Relaxed structures from a DFT study of Si at the Σ9 (221)[1-10] symmetric tilt grain boundary in fcc Rh

They can include metastable forms and reference structures, such as a clean host or a free molecule. Learned potentials proposed many of the starting structures, and made any amorphous part.

A periodic cell (Rh151Si), relaxed in r2SCAN with the first 24 atoms held:
152
Lattice="5.3749 8.0623 0 -5.3749 8.0623 0 0 0 24.6096" pbc="T T T"
Rh 0.672 2.05 0.546
Rh -2.016 10.112 0.546
Rh 0.672 10.112 0.546
Rh 3.359 10.112 0.546
Rh -0.672 4.211 1.101
Rh 2.016 4.21 1.101
Rh -0.672 12.273 1.101
Rh 2.016 12.273 1.101
Rh -2.016 6.545 1.684
Rh 0.672 6.545 1.684
Rh 3.359 6.545 1.684
Rh 0.672 14.607 1.684
Rh -0.672 2.514 22.925
Rh -3.359 10.576 22.925
Rh -0.672 10.576 22.925
Rh 2.016 10.576 22.925
Rh -4.703 8.241 23.508
Rh -2.016 8.241 23.508
Rh 0.672 8.241 23.508
Rh 3.359 8.241 23.508
Rh -3.359 6.081 24.064
Rh -0.672 6.081 24.064
Rh 2.016 6.081 24.064
Rh -0.672 14.143 24.064
Rh -3.361 8.735 2.375
Rh -0.673 8.735 2.375
Rh 2.014 8.733 2.368
Rh 4.702 8.733 2.368
Rh 0.671 2.925 3.016
Rh -2.017 10.988 3.019
Rh 0.67 10.987 3.016
Rh 3.358 10.987 3.017
Rh -3.361 5.175 3.615
Rh -0.672 5.175 3.615
Rh 2.017 5.171 3.615
Rh -0.675 13.233 3.615
Rh 3.357 7.399 4.248
Rh -4.708 7.396 4.253
Rh -2.018 7.397 4.265
Rh 0.671 7.397 4.254
Rh -0.673 1.579 4.908
Rh -3.361 9.643 4.916
Rh -0.674 9.643 4.916
Rh 2.012 9.641 4.908
Rh -2.016 3.838 5.527
Rh 0.672 3.837 5.525
Rh -2.016 11.897 5.538
Rh 0.669 11.9 5.526
Rh -3.367 6.058 6.166
Rh -0.667 6.058 6.165
Rh 2.017 6.059 6.159
Rh -0.676 14.122 6.159
Rh -4.704 8.285 6.796
Rh -2.018 8.28 6.795
Rh 0.667 8.285 6.796
Rh 3.357 8.283 6.789
Rh -0.67 2.483 7.409
Rh -3.357 10.545 7.43
Rh -0.677 10.545 7.43
Rh 2.012 10.546 7.41
Rh -2.016 4.736 8.064
Rh 0.673 4.723 8.065
Rh -2.017 12.776 8.086
Rh 0.669 12.787 8.065
Rh 2.012 6.947 8.7
Rh -3.36 6.958 8.721
Rh -0.674 6.957 8.72
Rh -0.672 15.009 8.701
Rh 0.668 1.137 9.304
Rh -2.018 9.202 9.334
Rh 0.672 9.199 9.304
Rh 3.358 9.196 9.299
Rh -0.676 3.401 9.935
Rh 2.017 11.463 9.937
Rh 2.028 3.373 10.043
Rh -0.687 11.438 10.041
Rh -2.018 5.601 10.619
Rh 0.675 5.58 10.616
Rh 3.356 5.59 10.628
Rh 0.664 13.644 10.617
Rh 2.017 7.901 11.219
Rh 4.699 7.901 11.219
Rh -3.368 7.962 11.279
Rh -0.665 7.955 11.273
Rh 0.613 2.022 11.748
Si -2.013 9.964 11.727
Rh 0.721 10.083 11.748
Rh 3.355 10.075 11.756
Rh -3.363 5.994 12.844
Rh -0.675 5.993 12.844
Rh 2.01 6.007 12.85
Rh -0.675 14.07 12.85
Rh -2.017 11.846 13.155
Rh -2.018 3.848 13.423
Rh 0.66 3.85 13.428
Rh 0.678 11.913 13.427
Rh -3.351 9.537 13.873
Rh -0.691 9.534 13.872
Rh -0.675 1.493 13.982
Rh 2.009 9.555 13.981
Rh -4.708 7.378 14.662
Rh -2.018 7.377 14.663
Rh 0.671 7.379 14.662
Rh 3.356 7.379 14.669
Rh -3.362 5.133 15.318
Rh -0.672 5.133 15.318
Rh 2.026 5.123 15.302
Rh -0.683 13.187 15.304
Rh -2.018 10.939 15.829
Rh 0.677 2.878 15.902
Rh 0.662 10.941 15.901
Rh 3.357 10.942 15.914
Rh -3.358 8.727 16.527
Rh -0.677 8.727 16.528
Rh 2.009 8.724 16.545
Rh 4.705 8.724 16.545
Rh -2.017 6.488 17.199
Rh 0.675 6.481 17.198
Rh 3.358 6.48 17.201
Rh 0.666 14.543 17.199
Rh -0.673 4.222 17.816
Rh 2.017 4.217 17.802
Rh -0.68 12.28 17.802
Rh 2.009 12.284 17.815
Rh 0.673 2.006 18.448
Rh -2.018 10.07 18.43
Rh 0.666 10.068 18.447
Rh 3.357 10.067 18.453
Rh -3.364 7.85 19.075
Rh -0.67 7.849 19.075
Rh 2.015 7.851 19.089
Rh 4.701 7.851 19.089
Rh -2.018 5.586 19.692
Rh 0.673 5.588 19.697
Rh 3.357 5.588 19.695
Rh 0.665 13.65 19.697
Rh -0.673 3.351 20.36
Rh 2.014 3.351 20.356
Rh -0.676 11.414 20.356
Rh 2.011 11.414 20.36
Rh 0.672 1.129 20.995
Rh -2.017 9.193 20.984
Rh 0.669 9.191 20.995
Rh 3.358 9.192 20.995
Rh -3.361 6.945 21.585
Rh -0.674 6.945 21.585
Rh 2.013 6.944 21.593
Rh -0.673 15.007 21.593
Rh -2.017 4.698 22.238
Rh 0.671 4.697 22.241
Rh -2.017 12.758 22.241
Rh 0.669 12.759 22.241

A periodic cell (Rh152Si), relaxed in r2SCAN with the first 24 atoms held:
153
Lattice="5.3749 8.0623 0 -5.3749 8.0623 0 0 0 24.6096" pbc="T T T"
Rh 0.672 2.05 0.546
Rh -2.016 10.112 0.546
Rh 0.672 10.112 0.546
Rh 3.359 10.112 0.546
Rh -0.672 4.211 1.101
Rh 2.016 4.21 1.101
Rh -0.672 12.273 1.101
Rh 2.016 12.273 1.101
Rh -2.016 6.545 1.684
Rh 0.672 6.545 1.684
Rh 3.359 6.545 1.684
Rh 0.672 14.607 1.684
Rh -0.672 2.514 22.925
Rh -3.359 10.576 22.925
Rh -0.672 10.576 22.925
Rh 2.016 10.576 22.925
Rh -4.703 8.241 23.508
Rh -2.016 8.241 23.508
Rh 0.672 8.241 23.508
Rh 3.359 8.241 23.508
Rh -3.359 6.081 24.064
Rh -0.672 6.081 24.064
Rh 2.016 6.081 24.064
Rh -0.672 14.143 24.064
Rh -3.36 8.726 2.341
Rh -0.671 8.727 2.351
Rh 2.015 8.729 2.358
Rh 4.7 8.727 2.351
Rh 0.67 2.918 2.996
Rh -2.015 10.98 2.996
Rh 0.672 10.98 3.004
Rh 3.358 10.98 3.004
Rh -3.36 5.161 3.598
Rh -0.674 5.163 3.596
Rh 2.015 5.165 3.593
Rh -0.67 13.225 3.596
Rh -4.704 7.382 4.222
Rh -2.017 7.382 4.222
Rh 0.67 7.388 4.232
Rh 3.359 7.387 4.232
Rh -3.36 9.61 4.847
Rh -0.673 1.564 4.881
Rh -0.672 9.627 4.881
Rh 2.015 9.627 4.891
Rh -2.016 3.822 5.505
Rh 0.671 3.821 5.487
Rh -2.014 11.884 5.487
Rh 0.673 11.883 5.504
Rh -3.36 6.038 6.132
Rh -0.675 6.041 6.127
Rh 2.015 6.046 6.124
Rh -0.67 14.103 6.127
Rh -4.702 8.258 6.745
Rh -2.019 8.258 6.744
Rh 0.669 8.267 6.761
Rh 3.359 8.267 6.761
Rh -3.359 10.486 7.294
Rh -0.672 2.457 7.377
Rh -0.67 10.519 7.377
Rh 2.015 10.522 7.386
Rh -2.017 4.698 8.042
Rh 0.665 4.698 8
Rh -2.007 12.76 8
Rh 0.674 12.761 8.04
Rh -0.687 6.928 8.644
Rh -0.658 14.99 8.644
Rh -3.359 6.913 8.673
Rh 2.016 6.932 8.652
Rh 0.666 1.088 9.249
Rh -2.011 9.149 9.249
Rh 0.666 9.171 9.274
Rh 3.365 9.172 9.273
Rh 2.017 3.294 9.748
Rh -0.687 3.354 9.912
Rh -0.656 11.417 9.912
Rh 2.015 11.424 9.933
Rh -2.011 5.541 10.624
Rh 0.653 5.603 10.556
Rh 3.376 5.6 10.558
Rh 0.667 13.603 10.623
Rh -3.36 7.866 11.171
Rh -0.665 7.857 11.165
Rh 2.015 7.919 11.162
Rh 4.695 7.856 11.163
Rh 0.658 1.954 11.763
Si 2.01 4.062 11.836
Rh -2.006 10.018 11.762
Rh 0.662 10.049 11.758
Rh 3.365 10.048 11.758
Rh -3.362 6.029 12.859
Rh -0.681 6.028 12.875
Rh 2.013 6.156 12.891
Rh -0.669 14.09 12.875
Rh -2.032 3.866 13.414
Rh 0.684 11.929 13.414
Rh 0.57 3.804 13.58
Rh -1.919 11.867 13.577
Rh -0.677 1.506 14.005
Rh -3.365 9.583 14.023
Rh -0.675 9.569 14.004
Rh 2.011 9.58 13.996
Rh -4.704 7.399 14.694
Rh -2.019 7.4 14.694
Rh 0.659 7.395 14.716
Rh 3.367 7.395 14.716
Rh -3.361 5.155 15.341
Rh -0.687 5.173 15.369
Rh 2.014 5.154 15.388
Rh -0.66 13.233 15.369
Rh 0.671 10.963 15.931
Rh 3.356 10.963 15.931
Rh 0.674 2.889 15.998
Rh -2.022 10.951 15.998
Rh -3.36 8.732 16.583
Rh -0.674 8.74 16.582
Rh 2.014 8.745 16.574
Rh 4.703 8.739 16.582
Rh -2.024 6.505 17.245
Rh 0.667 6.502 17.242
Rh 3.362 6.5 17.242
Rh 0.678 14.567 17.245
Rh 2.013 12.3 17.84
Rh -0.681 4.238 17.855
Rh 2.013 4.235 17.869
Rh -0.67 12.299 17.855
Rh 0.668 2.013 18.498
Rh -2.016 10.076 18.499
Rh 0.672 10.082 18.474
Rh 3.356 10.081 18.474
Rh -3.36 7.864 19.122
Rh -0.672 7.864 19.115
Rh 2.015 7.862 19.108
Rh 4.703 7.863 19.115
Rh -2.02 5.601 19.725
Rh 0.668 5.601 19.727
Rh 3.358 5.601 19.727
Rh 0.671 13.662 19.725
Rh -0.676 3.362 20.383
Rh 2.013 3.361 20.388
Rh -0.672 11.424 20.383
Rh 2.013 11.424 20.377
Rh 0.669 1.136 21.019
Rh -2.015 9.198 21.019
Rh 0.672 9.199 21.008
Rh 3.357 9.199 21.008
Rh -3.361 6.95 21.611
Rh -0.674 6.951 21.608
Rh 2.014 6.951 21.605
Rh -0.673 15.013 21.608
Rh -2.018 4.7 22.256
Rh 0.67 4.701 22.259
Rh -2.017 12.763 22.258
Rh 0.671 12.762 22.256

A periodic cell (Rh151Si), relaxed in r2SCAN with the first 24 atoms held:
152
Lattice="5.3749 8.0623 0 -5.3749 8.0623 0 0 0 24.6096" pbc="T T T"
Rh 0.672 2.05 0.546
Rh -2.016 10.112 0.546
Rh 0.672 10.112 0.546
Rh 3.359 10.112 0.546
Rh -0.672 4.211 1.101
Rh 2.016 4.21 1.101
Rh -0.672 12.273 1.101
Rh 2.016 12.273 1.101
Rh -2.016 6.545 1.684
Rh 0.672 6.545 1.684
Rh 3.359 6.545 1.684
Rh 0.672 14.607 1.684
Rh -0.672 2.514 22.925
Rh -3.359 10.576 22.925
Rh -0.672 10.576 22.925
Rh 2.016 10.576 22.925
Rh -4.703 8.241 23.508
Rh -2.016 8.241 23.508
Rh 0.672 8.241 23.508
Rh 3.359 8.241 23.508
Rh -3.359 6.081 24.064
Rh -0.672 6.081 24.064
Rh 2.016 6.081 24.064
Rh -0.672 14.143 24.064
Rh -3.36 8.725 2.364
Rh -0.672 8.724 2.365
Rh 2.015 8.725 2.364
Rh 4.703 8.724 2.367
Rh 0.671 2.912 3.014
Rh -2.017 10.972 3.014
Rh 0.672 10.972 3.014
Rh 3.359 10.974 3.014
Rh -3.359 5.158 3.606
Rh -0.672 5.157 3.61
Rh 2.015 5.157 3.606
Rh -0.672 13.217 3.615
Rh -4.703 7.378 4.247
Rh -2.017 7.378 4.247
Rh 0.671 7.378 4.248
Rh 3.357 7.378 4.247
Rh -0.673 1.551 4.908
Rh -3.361 9.614 4.903
Rh -0.673 9.614 4.906
Rh 2.016 9.614 4.903
Rh -2.015 3.814 5.517
Rh 0.673 3.814 5.517
Rh -2.017 11.872 5.521
Rh 0.675 11.872 5.52
Rh -0.672 14.085 6.146
Rh -3.363 6.032 6.154
Rh -0.672 6.032 6.154
Rh 2.019 6.031 6.154
Rh -4.709 8.245 6.795
Rh 3.364 8.245 6.795
Rh -2.019 8.251 6.789
Rh 0.675 8.251 6.79
Rh -0.671 2.447 7.398
Rh -3.354 10.514 7.393
Rh -0.671 10.511 7.406
Rh 2.012 10.515 7.393
Rh -2.013 4.681 8.062
Rh 0.672 4.681 8.063
Rh -2.014 12.749 8.063
Rh 0.673 12.748 8.064
Rh -3.357 6.901 8.693
Rh -0.672 6.904 8.702
Rh 2.013 6.9 8.693
Rh -0.671 14.963 8.762
Rh 0.666 1.095 9.287
Rh -2.017 9.155 9.291
Rh 0.677 9.154 9.291
Rh 3.367 9.158 9.287
Rh 2.018 3.333 9.944
Rh -0.671 11.398 9.944
Rh 2.014 11.395 9.943
Rh -0.671 3.334 9.95
Rh -2.016 5.508 10.639
Rh 0.671 5.509 10.638
Rh 3.342 5.513 10.645
Rh 0.689 13.576 10.645
Si 4.705 7.932 11.081
Rh -3.37 7.845 11.177
Rh 2.031 7.845 11.179
Rh -0.67 7.872 11.2
Rh 0.641 1.91 11.771
Rh -2.029 10.012 11.761
Rh 0.685 10.013 11.761
Rh 3.389 9.975 11.771
Rh -0.675 14.265 12.761
Rh -3.349 6.037 12.866
Rh -0.674 6.025 12.857
Rh 1.999 6.036 12.867
Rh -2.018 3.867 13.387
Rh 0.67 3.866 13.387
Rh -2.013 11.958 13.353
Rh 0.666 11.959 13.352
Rh -0.676 1.566 14.032
Rh -3.363 9.621 13.997
Rh -0.675 9.622 13.983
Rh 2.012 9.621 13.998
Rh -4.697 7.434 14.668
Rh -2.014 7.423 14.669
Rh 0.667 7.422 14.67
Rh 3.35 7.434 14.669
Rh -3.372 5.162 15.31
Rh -0.673 5.162 15.311
Rh 2.026 5.161 15.31
Rh -0.673 13.24 15.27
Rh 0.676 2.924 15.92
Rh -2.012 10.991 15.903
Rh 0.667 10.991 15.902
Rh 3.354 10.987 15.92
Rh -0.672 8.761 16.544
Rh -3.352 8.76 16.553
Rh 2.007 8.76 16.553
Rh 4.702 8.758 16.555
Rh -2.015 6.508 17.2
Rh 0.67 6.507 17.201
Rh 3.359 6.517 17.199
Rh 0.671 14.579 17.198
Rh -0.675 4.251 17.825
Rh 2.015 4.252 17.821
Rh -0.674 12.322 17.808
Rh 2.011 12.315 17.82
Rh 0.672 2.032 18.458
Rh -2.015 10.097 18.454
Rh 0.669 10.097 18.454
Rh 3.356 10.094 18.458
Rh -3.358 7.873 19.089
Rh -0.672 7.873 19.085
Rh 2.014 7.873 19.088
Rh 4.703 7.873 19.087
Rh -2.018 5.612 19.703
Rh 0.671 5.611 19.702
Rh 3.359 5.614 19.7
Rh 0.669 13.677 19.7
Rh -0.674 3.37 20.365
Rh 2.014 3.372 20.364
Rh -0.674 11.436 20.355
Rh 2.013 11.434 20.364
Rh 0.671 1.144 20.997
Rh -2.016 9.207 20.993
Rh 0.67 9.207 20.993
Rh 3.358 9.206 20.997
Rh -3.36 6.956 21.594
Rh -0.673 6.957 21.594
Rh 2.014 6.957 21.594
Rh -0.673 15.02 21.596
Rh -2.018 4.705 22.244
Rh 0.671 4.705 22.244
Rh -2.017 12.767 22.244
Rh 0.67 12.767 22.243

A periodic cell (Rh151Si), relaxed in r2SCAN with the first 24 atoms held:
152
Lattice="5.3749 8.0623 0 -5.3749 8.0623 0 0 0 24.6096" pbc="T T T"
Rh 0.672 2.05 0.546
Rh -2.016 10.112 0.546
Rh 0.672 10.112 0.546
Rh 3.359 10.112 0.546
Rh -0.672 4.211 1.101
Rh 2.016 4.21 1.101
Rh -0.672 12.273 1.101
Rh 2.016 12.273 1.101
Rh -2.016 6.545 1.684
Rh 0.672 6.545 1.684
Rh 3.359 6.545 1.684
Rh 0.672 14.607 1.684
Rh -0.672 2.514 22.925
Rh -3.359 10.576 22.925
Rh -0.672 10.576 22.925
Rh 2.016 10.576 22.925
Rh -4.703 8.241 23.508
Rh -2.016 8.241 23.508
Rh 0.672 8.241 23.508
Rh 3.359 8.241 23.508
Rh -3.359 6.081 24.064
Rh -0.672 6.081 24.064
Rh 2.016 6.081 24.064
Rh -0.672 14.143 24.064
Rh -3.361 8.726 2.366
Rh -0.672 8.728 2.378
Rh 2.016 8.727 2.365
Rh 4.702 8.728 2.365
Rh 0.671 2.917 3.013
Rh -2.016 10.979 3.013
Rh 0.671 10.979 3.013
Rh 3.358 10.98 3.013
Rh -3.362 5.162 3.608
Rh -0.672 5.164 3.609
Rh 2.017 5.162 3.607
Rh -0.672 13.222 3.616
Rh -4.707 7.384 4.248
Rh 3.36 7.385 4.248
Rh -2.024 7.382 4.25
Rh 0.676 7.382 4.25
Rh -0.673 1.563 4.904
Rh -3.36 9.626 4.905
Rh -0.673 9.617 4.897
Rh 2.013 9.627 4.905
Rh -2.015 3.827 5.52
Rh 0.673 3.826 5.519
Rh -2.013 11.882 5.524
Rh 0.67 11.882 5.524
Rh -3.36 6.043 6.151
Rh 2.016 6.043 6.15
Rh -0.672 6.052 6.154
Rh -0.673 14.097 6.16
Rh -4.704 8.254 6.791
Rh -2.017 8.266 6.792
Rh 0.671 8.265 6.792
Rh 3.358 8.255 6.792
Rh -0.671 2.457 7.403
Rh -3.366 10.52 7.394
Rh -0.672 10.532 7.422
Rh 2.023 10.521 7.394
Rh -2.012 4.712 8.052
Rh 0.669 4.712 8.052
Rh -2.009 12.74 8.091
Rh 0.664 12.741 8.089
Rh -3.364 6.913 8.709
Rh -0.672 6.929 8.707
Rh 2.019 6.913 8.708
Rh -0.672 14.97 8.709
Rh 0.671 1.094 9.295
Rh -2.007 9.202 9.287
Rh 0.665 9.201 9.287
Rh 3.36 9.157 9.295
Rh -0.672 3.362 9.935
Rh 1.969 3.354 9.92
Si -0.673 11.441 9.93
Rh 2.063 11.417 9.92
Rh -2.023 5.55 10.624
Rh 0.679 5.549 10.624
Rh 3.385 5.471 10.643
Rh 0.643 13.529 10.642
Rh -3.35 7.905 11.205
Rh -0.671 7.917 11.211
Rh 2.006 7.906 11.206
Rh 4.703 7.876 11.2
Rh -1.988 10.108 11.713
Rh 0.64 10.112 11.711
Rh 0.67 1.981 11.758
Rh 3.358 10.045 11.758
Rh -3.358 6.035 12.848
Rh -0.674 6.032 12.843
Rh 2.011 6.035 12.849
Rh -0.674 14.103 12.866
Rh -2.018 3.871 13.39
Rh 0.672 3.87 13.39
Rh -2.015 11.945 13.41
Rh 0.669 11.945 13.411
Rh -0.676 1.536 13.988
Rh -3.349 9.6 13.972
Rh -0.675 9.59 13.958
Rh 1.998 9.6 13.97
Rh -4.702 7.415 14.669
Rh -2.015 7.413 14.666
Rh 0.669 7.412 14.666
Rh 3.355 7.415 14.67
Rh -3.357 5.161 15.314
Rh -0.673 5.157 15.308
Rh 2.012 5.16 15.314
Rh -0.673 13.224 15.322
Rh 0.672 2.908 15.906
Rh -2.016 10.972 15.91
Rh 0.669 10.972 15.91
Rh 3.356 10.97 15.907
Rh -0.672 8.748 16.547
Rh 4.703 8.749 16.547
Rh -3.359 8.75 16.544
Rh 2.014 8.75 16.544
Rh -2.015 6.506 17.204
Rh 0.67 6.506 17.205
Rh 3.357 6.508 17.208
Rh 0.673 14.569 17.208
Rh -0.675 4.242 17.815
Rh 2.013 4.244 17.819
Rh -0.675 12.307 17.823
Rh 2.012 12.306 17.819
Rh 0.671 2.026 18.453
Rh -2.016 10.088 18.455
Rh 0.67 10.088 18.455
Rh 3.357 10.088 18.453
Rh -3.359 7.869 19.087
Rh -0.672 7.868 19.087
Rh 2.015 7.869 19.087
Rh 4.703 7.868 19.088
Rh -2.017 5.605 19.7
Rh 0.67 5.605 19.7
Rh 3.357 5.606 19.703
Rh 0.67 13.669 19.703
Rh -0.674 3.366 20.362
Rh 2.013 3.365 20.363
Rh -0.674 11.428 20.364
Rh 2.014 11.427 20.363
Rh 0.671 1.14 20.995
Rh -2.017 9.202 20.997
Rh 0.671 9.202 20.997
Rh 3.358 9.202 20.995
Rh -3.361 6.953 21.594
Rh -0.673 6.954 21.593
Rh 2.014 6.953 21.595
Rh -0.673 15.016 21.595
Rh -2.017 4.702 22.242
Rh 0.67 4.702 22.243
Rh -2.017 12.764 22.244
Rh 0.67 12.764 22.244

A periodic cell (Rh151Si), relaxed in r2SCAN with the first 24 atoms held:
152
Lattice="5.3749 8.0623 0 -5.3749 8.0623 0 0 0 24.6096" pbc="T T T"
Rh 0.672 2.05 0.546
Rh -2.016 10.112 0.546
Rh 0.672 10.112 0.546
Rh 3.359 10.112 0.546
Rh -0.672 4.211 1.101
Rh 2.016 4.21 1.101
Rh -0.672 12.273 1.101
Rh 2.016 12.273 1.101
Rh -2.016 6.545 1.684
Rh 0.672 6.545 1.684
Rh 3.359 6.545 1.684
Rh 0.672 14.607 1.684
Rh -0.672 2.514 22.925
Rh -3.359 10.576 22.925
Rh -0.672 10.576 22.925
Rh 2.016 10.576 22.925
Rh -4.703 8.241 23.508
Rh -2.016 8.241 23.508
Rh 0.672 8.241 23.508
Rh 3.359 8.241 23.508
Rh -3.359 6.081 24.064
Rh -0.672 6.081 24.064
Rh 2.016 6.081 24.064
Rh -0.672 14.143 24.064
Rh -3.361 8.727 2.361
Rh -0.673 8.728 2.365
Rh 2.015 8.728 2.361
Rh 4.702 8.729 2.365
Rh 0.671 2.921 3.011
Rh -2.021 10.978 3.017
Rh 0.675 10.978 3.016
Rh 3.359 10.984 3.011
Rh -3.363 5.168 3.612
Rh -0.672 5.167 3.611
Rh 2.018 5.168 3.612
Rh -0.672 13.23 3.606
Rh -4.706 7.393 4.247
Rh -2.017 7.393 4.248
Rh 0.671 7.392 4.248
Rh 3.359 7.392 4.247
Rh -0.673 1.564 4.903
Rh -3.359 9.632 4.898
Rh -0.673 9.636 4.909
Rh 2.013 9.632 4.899
Rh -2.019 3.825 5.522
Rh 0.675 3.824 5.522
Rh -2.01 11.895 5.523
Rh 0.667 11.894 5.522
Rh -3.362 6.05 6.15
Rh -0.672 6.048 6.158
Rh 2.016 6.049 6.15
Rh -0.672 14.131 6.175
Rh -4.714 8.263 6.801
Rh -2.019 8.269 6.788
Rh 0.673 8.269 6.787
Rh 3.369 8.262 6.803
Rh -0.673 2.466 7.399
Rh -3.358 10.521 7.399
Rh -0.672 10.534 7.404
Rh 2.014 10.522 7.398
Rh -2.022 4.705 8.06
Rh 0.678 4.704 8.06
Rh -1.996 12.807 8.066
Rh 0.654 12.805 8.064
Rh -3.375 6.93 8.693
Rh -0.672 6.928 8.698
Rh 2.031 6.93 8.693
Si -0.675 14.957 8.778
Rh 0.66 1.09 9.274
Rh -2.022 9.177 9.288
Rh 0.677 9.177 9.288
Rh 3.368 9.158 9.276
Rh -0.672 3.366 9.932
Rh 2.015 3.366 9.935
Rh -0.672 11.425 9.938
Rh 2.015 11.428 9.935
Rh -2.017 5.543 10.624
Rh 0.672 5.542 10.625
Rh 3.369 5.548 10.607
Rh 0.66 13.613 10.604
Rh 4.701 7.842 11.134
Rh -3.361 7.892 11.205
Rh -0.672 7.888 11.194
Rh 2.016 7.892 11.204
Rh 0.657 1.976 11.75
Rh -2.021 10.047 11.753
Rh 0.673 10.047 11.752
Rh 3.37 10.039 11.75
Rh -3.362 6.022 12.847
Rh -0.674 6.021 12.847
Rh 2.012 6.022 12.848
Rh -0.674 14.079 12.845
Rh -2.017 3.86 13.393
Rh 0.671 3.859 13.392
Rh -2.016 11.921 13.398
Rh 0.67 11.92 13.399
Rh -0.676 1.529 13.99
Rh -3.366 9.58 13.978
Rh -0.676 9.581 13.979
Rh 2.014 9.58 13.978
Rh -4.706 7.4 14.664
Rh -2.018 7.398 14.667
Rh 0.672 7.399 14.667
Rh 3.359 7.4 14.664
Rh -3.361 5.146 15.312
Rh -0.672 5.145 15.309
Rh 2.016 5.147 15.312
Rh -0.673 13.209 15.314
Rh 0.671 2.901 15.911
Rh -2.017 10.961 15.91
Rh 0.67 10.961 15.91
Rh 3.357 10.963 15.911
Rh -3.359 8.738 16.546
Rh -0.672 8.737 16.544
Rh 2.014 8.738 16.546
Rh 4.702 8.738 16.546
Rh -2.016 6.496 17.205
Rh 0.671 6.497 17.205
Rh 3.358 6.498 17.206
Rh 0.671 14.561 17.205
Rh -0.674 4.237 17.819
Rh 2.013 4.236 17.819
Rh -0.674 12.299 17.819
Rh 2.013 12.299 17.819
Rh 0.671 2.018 18.454
Rh -2.018 10.081 18.453
Rh 0.671 10.08 18.454
Rh 3.358 10.08 18.454
Rh -3.359 7.862 19.088
Rh -0.672 7.861 19.088
Rh 2.016 7.862 19.088
Rh 4.703 7.862 19.088
Rh -2.018 5.6 19.702
Rh 0.67 5.6 19.702
Rh 3.357 5.601 19.702
Rh 0.669 13.663 19.702
Rh -0.674 3.361 20.363
Rh 2.013 3.361 20.363
Rh -0.674 11.424 20.361
Rh 2.013 11.423 20.363
Rh 0.671 1.136 20.997
Rh -2.017 9.199 20.996
Rh 0.67 9.199 20.996
Rh 3.358 9.198 20.996
Rh -3.36 6.95 21.594
Rh -0.673 6.951 21.595
Rh 2.014 6.95 21.594
Rh -0.673 15.014 21.596
Rh -2.017 4.701 22.243
Rh 0.671 4.701 22.243
Rh -2.016 12.763 22.244
Rh 0.67 12.763 22.243
